Relaxed crystal structures

Li2AuIn2 (I41/amd), relaxed in r2SCAN:
{"group": "I4_1/amd", "origin": 2, "cell": {"a": 4.597, "c": 19.688}, "sites": [["Li", "8e", 0, 0.25, 0.0483], ["Au", "4a", 0, 0.75, 0.125], ["In", "8e", 0, 0.25, 0.1994]]}

Li2CuAl2 (I41/amd), relaxed in PBE:
{"group": "I4_1/amd", "origin": 2, "cell": {"a": 4.211, "c": 18.235}, "sites": [["Li", "8e", 0, 0.25, 0.0443], ["Cu", "4a", 0, 0.75, 0.125], ["Al", "8e", 0, 0.25, 0.195]]}

LiNi2B2 (I41/amd), relaxed in r2SCAN:
{"group": "I4_1/amd", "origin": 2, "cell": {"a": 2.825, "c": 23.509}, "sites": [["Li", "4a", 0, 0.75, 0.125], ["Ni", "8e", 0, 0.25, 0.4542], ["B", "8e", 0, 0.25, 0.9763]]}

Li2PdGa2 (I41/amd), relaxed in PBE:
{"group": "I4_1/amd", "origin": 2, "cell": {"a": 4.265, "c": 18.541}, "sites": [["Li", "8e", 0, 0.25, 0.043], ["Pd", "4a", 0, 0.75, 0.125], ["Ga", "8e", 0, 0.25, 0.197]]}

Li2Zn2Ge (I41/amd), relaxed in PBE:
{"group": "I4_1/amd", "origin": 2, "cell": {"a": 4.306, "c": 18.009}, "sites": [["Li", "8e", 0, 0.25, 0.0456], ["Ge", "4a", 0, 0.75, 0.125], ["Zn", "8e", 0, 0.25, 0.1999]]}

Li3B2 (I41/amd), relaxed in r2SCAN:
{"group": "I4_1/amd", "origin": 2, "cell": {"a": 3.116, "c": 26.605}, "sites": [["Li", "4a", 0, 0.75, 0.125], ["Li", "8e", 0, 0.25, 0.4494], ["B", "8e", 0, 0.25, 0.9926]]}

Li2MgGa2 (I41/amd), relaxed in PBE:
{"group": "I4_1/amd", "origin": 2, "cell": {"a": 3.917, "c": 24.673}, "sites": [["Li", "8e", 0, 0.25, 0.0389], ["Mg", "4a", 0, 0.75, 0.125], ["Ga", "8e", 0, 0.25, 0.2106]]}

Li2CuGe2 (I41/amd), relaxed in r2SCAN:
{"group": "I4_1/amd", "origin": 2, "cell": {"a": 4.094, "c": 17.783}, "sites": [["Li", "8e", 0, 0.25, 0.0483], ["Cu", "4a", 0, 0.75, 0.125], ["Ge", "8e", 0, 0.25, 0.2026]]}
